Relaxed point defects in ZnAlAsS (R3m)

Each is one defect in a periodic cell, named by the atoms that it adds and removes. Nearby atoms may have rearranged, and its site needn't be the most stable one. Unless it was free, the lattice is the bulk crystal's, which may come from another functional.

As in place of one S atom (Al25As26S24Zn25, charge -1), relaxed in r2SCAN+rVV10:
100
Lattice="-9.7992 -5.6576 6.3362 0 11.3152 6.3362 -9.7992 5.6576 -6.3362" pbc="T T T"
Al -11.742 4.536 -3.229
Al -7.851 4.536 -3.23
Al -9.796 7.905 -3.229
As -13.71 3.402 -2.425
As -9.796 3.369 -2.443
As -5.886 3.404 -2.415
As -11.78 6.805 -2.442
As -7.816 6.803 -2.437
As -9.796 10.174 -2.415
Zn -13.691 3.41 -0.011
Zn -9.795 3.418 -0.011
Zn -5.9 3.41 -0.001
Zn -11.736 6.78 -0.011
Zn -7.857 6.779 -0.004
Zn -9.797 10.158 -0.002
S -11.768 2.232 0.793
S -7.824 2.231 0.798
S -15.661 2.272 0.781
S -3.929 2.269 0.782
S -13.749 5.662 0.793
As -9.799 5.657 0.784
S -5.842 5.663 0.803
S -11.777 9.079 0.798
S -7.815 9.078 0.803
S -9.798 12.433 0.781
Al -13.725 -1.124 3.109
Al -9.796 -1.111 3.112
Al -5.871 -1.124 3.11
Al -15.674 2.266 3.081
Al -11.755 2.278 3.088
Al -7.835 2.278 3.091
Al -3.923 2.268 3.082
Al -17.635 5.649 3.109
Al -13.706 5.654 3.089
Al -9.793 5.663 3.145
Al -5.885 5.653 3.096
Al -1.956 5.65 3.112
Al -15.661 9.045 3.112
Al -11.745 9.049 3.092
Al -7.847 9.049 3.096
Al -3.929 9.047 3.114
Al -9.797 12.441 3.081
Al -13.708 12.451 3.11
Al -5.884 12.454 3.113
As -11.758 -2.253 3.92
As -7.838 -2.253 3.922
As -13.713 1.141 3.918
As -9.796 1.149 3.924
As -5.882 1.14 3.919
As -15.67 4.528 3.918
As -3.923 4.529 3.921
As -17.63 7.918 3.92
As -13.704 7.916 3.924
As -5.888 7.916 3.926
As -1.962 7.919 3.923
As -15.67 11.313 3.921
As -11.754 11.31 3.918
As -7.84 11.312 3.92
As -3.923 11.315 3.923
As -11.766 4.524 3.953
As -7.825 4.522 3.959
As -9.797 7.937 3.962
Zn -11.757 -2.258 6.331
Zn -7.837 -2.258 6.334
Zn -13.705 1.126 6.332
Zn -9.797 1.137 6.332
Zn -5.886 1.129 6.331
Zn -15.675 4.539 6.332
Zn -11.766 4.52 6.348
Zn -3.918 4.535 6.333
Zn -17.632 7.919 6.331
Zn -13.712 7.918 6.332
Zn -5.881 7.919 6.334
Zn -1.964 7.919 6.334
Zn -15.672 11.313 6.333
Zn -11.765 11.31 6.33
Zn -7.831 11.31 6.332
Zn -3.924 11.312 6.334
Zn -7.826 4.522 6.353
Zn -9.795 7.931 6.355
S -9.798 -3.394 7.135
S -11.745 0 7.147
S -7.847 0.002 7.144
S -15.67 6.798 7.147
S -3.926 6.796 7.145
S -17.636 10.182 7.134
S -13.72 10.172 7.144
S -5.876 10.172 7.145
S -1.96 10.183 7.136
S -13.725 3.389 7.155
S -9.796 3.395 7.156
S -5.87 3.39 7.155
S -11.755 6.787 7.156
S -7.836 6.788 7.159
S -9.797 10.192 7.155
Al -9.796 3.391 9.453
Al -11.76 6.794 9.453
Al -7.832 6.794 9.455
As -9.797 5.66 10.258
Zn -9.799 5.658 12.667
